Relaxed surfaces of FeB (I41/amd)

Miller indices refer to the conventional cell with roughly a = 2.9 Å, c = 15.2 Å. A slab's termination, or an adsorbate's site, needn't be the most stable one. Unless it was free, the lattice is the bulk crystal's, which may come from another functional.

A (112) slab (20 B and 20 Fe atoms, net moment 42.4 μB), relaxed in r2SCAN:
40
Lattice="4.1284 0 0 0 7.9334 0 0 0 22.8478" pbc="T T F"
B 3.584 0.689 7.12
B 2.609 4.655 7.12
Fe 1.57 1.238 7.364
Fe 0.494 5.205 7.364
B 1.553 3.369 7.56
B 0.511 7.335 7.56
Fe 3.587 2.741 7.662
Fe 2.606 6.708 7.662
B 1.522 0.03 9.022
B 0.542 3.997 9.022
Fe 3.615 0.675 9.259
Fe 2.578 4.642 9.259
Fe 1.553 2.205 9.629
Fe 0.511 6.171 9.629
B 3.626 2.801 9.818
B 2.567 6.767 9.818
B 2.591 3.517 11.067
B 3.602 7.484 11.067
Fe 1.536 0.152 11.2
Fe 0.528 4.118 11.2
Fe 3.6 1.667 11.648
Fe 2.593 5.633 11.648
B 1.538 2.268 11.781
B 0.527 6.234 11.781
B 0.503 2.984 13.03
B 1.562 6.951 13.03
Fe 2.575 3.58 13.219
Fe 3.617 7.547 13.219
Fe 1.55 1.143 13.589
Fe 0.514 5.11 13.589
B 3.587 1.788 13.825
B 2.606 5.755 13.825
Fe 0.542 3.044 15.185
Fe 1.522 7.011 15.185
B 2.575 2.416 15.288
B 3.618 6.383 15.288
Fe 3.634 0.58 15.483
Fe 2.558 4.547 15.483
B 1.52 1.13 15.728
B 0.544 5.096 15.728

A (112) slab with O added as an adsorbate (40 B, 40 Fe and 1 O atoms, net moment 84.9 μB), relaxed in r2SCAN with the first 40 atoms held:
81
Lattice="-8.2569 0 0 -4.1284 -7.9334 0 0 0 22.8478" pbc="T T F"
B -8.801 -7.245 5.87
B -4.673 -7.245 5.87
B -9.777 -3.278 5.87
B -5.648 -3.278 5.87
Fe -10.815 -6.695 6.114
Fe -6.687 -6.695 6.114
Fe -7.763 -2.728 6.114
Fe -3.634 -2.728 6.114
B -6.703 -4.565 6.31
B -2.575 -4.565 6.31
B -7.746 -0.598 6.31
B -3.618 -0.598 6.31
Fe -8.799 -5.192 6.412
Fe -4.67 -5.192 6.412
Fe -5.651 -1.226 6.412
Fe -1.522 -1.226 6.412
B -10.863 -7.903 7.772
B -6.734 -7.903 7.772
B -7.715 -3.936 7.772
B -3.587 -3.936 7.772
Fe -8.771 -7.258 8.009
Fe -4.642 -7.258 8.009
Fe -9.807 -3.291 8.009
Fe -5.679 -3.291 8.009
Fe -10.832 -5.729 8.379
Fe -6.704 -5.729 8.379
Fe -7.746 -1.762 8.379
Fe -3.617 -1.762 8.379
B -8.76 -5.133 8.568
B -4.631 -5.133 8.568
B -5.69 -1.166 8.568
B -1.562 -1.166 8.568
B -9.795 -4.416 9.817
B -5.666 -4.416 9.817
B -4.655 -0.449 9.817
B -0.527 -0.449 9.817
Fe -10.849 -7.782 9.95
Fe -6.721 -7.782 9.95
Fe -7.729 -3.815 9.95
Fe -3.6 -3.815 9.95
Fe -8.781 -6.266 10.388
Fe -4.652 -6.266 10.4
Fe -5.663 -2.297 10.386
Fe -1.536 -2.299 10.389
B -10.846 -5.676 10.55
B -6.714 -5.67 10.521
B -7.734 -1.693 10.529
B -3.597 -1.696 10.526
B -3.624 -4.956 11.807
B -7.751 -4.949 11.765
B -6.696 -0.986 11.776
B -2.564 -0.982 11.776
Fe -9.81 -4.359 11.957
Fe -5.679 -4.353 11.955
Fe -4.635 -0.392 11.961
Fe -0.508 -0.38 11.992
Fe -6.711 -6.795 12.327
Fe -7.748 -2.826 12.322
Fe -3.612 -2.824 12.326
Fe -10.843 -6.791 12.408
B -8.789 -6.161 12.536
B -4.664 -6.156 12.582
B -5.645 -2.187 12.552
B -1.524 -2.187 12.556
B -9.754 -5.504 13.921
B -5.733 -5.516 13.929
Fe -7.718 -4.879 13.899
Fe -6.711 -0.952 13.911
Fe -2.609 -0.944 13.926
Fe -3.589 -4.879 13.98
B -8.769 -1.571 13.993
B -4.637 -1.543 14.018
Fe -8.761 -7.342 14.227
Fe -9.83 -3.382 14.227
Fe -5.692 -3.384 14.224
Fe -4.679 -7.384 14.333
B -6.771 -6.802 14.46
B -7.708 -2.845 14.459
B -3.583 -2.826 14.485
B -10.725 -6.817 14.778
O -3.46 -6.367 15.555

A (112) slab (40 B and 40 Fe atoms, net moment 84.8 μB), relaxed in r2SCAN with the first 40 atoms held:
80
Lattice="-8.2569 0 0 -4.1284 -7.9334 0 0 0 22.8478" pbc="T T F"
B -8.801 -7.245 5.87
B -4.673 -7.245 5.87
B -9.777 -3.278 5.87
B -5.648 -3.278 5.87
Fe -10.815 -6.695 6.114
Fe -6.687 -6.695 6.114
Fe -7.763 -2.728 6.114
Fe -3.634 -2.728 6.114
B -6.703 -4.565 6.31
B -2.575 -4.565 6.31
B -7.746 -0.598 6.31
B -3.618 -0.598 6.31
Fe -8.799 -5.192 6.412
Fe -4.67 -5.192 6.412
Fe -5.651 -1.226 6.412
Fe -1.522 -1.226 6.412
B -10.863 -7.903 7.772
B -6.734 -7.903 7.772
B -7.715 -3.936 7.772
B -3.587 -3.936 7.772
Fe -8.771 -7.258 8.009
Fe -4.642 -7.258 8.009
Fe -9.807 -3.291 8.009
Fe -5.679 -3.291 8.009
Fe -10.832 -5.729 8.379
Fe -6.704 -5.729 8.379
Fe -7.746 -1.762 8.379
Fe -3.617 -1.762 8.379
B -8.76 -5.133 8.568
B -4.631 -5.133 8.568
B -5.69 -1.166 8.568
B -1.562 -1.166 8.568
B -9.795 -4.416 9.817
B -5.666 -4.416 9.817
B -4.655 -0.449 9.817
B -0.527 -0.449 9.817
Fe -10.849 -7.782 9.95
Fe -6.721 -7.782 9.95
Fe -7.729 -3.815 9.95
Fe -3.6 -3.815 9.95
Fe -8.785 -6.267 10.397
Fe -4.657 -6.267 10.398
Fe -5.664 -2.3 10.397
Fe -1.536 -2.3 10.397
B -10.848 -5.666 10.531
B -6.719 -5.666 10.531
B -7.731 -1.699 10.531
B -3.602 -1.699 10.531
B -7.754 -4.949 11.78
B -3.626 -4.95 11.78
B -6.696 -0.983 11.78
B -2.567 -0.983 11.78
Fe -9.81 -4.353 11.969
Fe -5.682 -4.353 11.968
Fe -4.64 -0.386 11.97
Fe -0.512 -0.386 11.969
Fe -10.835 -6.791 12.34
Fe -6.706 -6.791 12.34
Fe -7.744 -2.824 12.34
Fe -3.616 -2.824 12.34
B -8.799 -6.146 12.574
B -4.671 -6.145 12.575
B -5.651 -2.179 12.574
B -1.522 -2.18 12.574
Fe -7.716 -4.889 13.935
Fe -3.587 -4.888 13.936
Fe -6.734 -0.923 13.936
Fe -2.605 -0.923 13.935
B -9.81 -5.515 14.039
B -5.683 -5.516 14.039
B -8.768 -1.548 14.039
B -4.639 -1.549 14.037
Fe -8.752 -7.352 14.234
Fe -4.622 -7.351 14.233
Fe -9.825 -3.385 14.234
Fe -5.698 -3.386 14.233
B -10.864 -6.804 14.478
B -6.737 -6.805 14.478
B -7.713 -2.837 14.478
B -3.584 -2.836 14.478
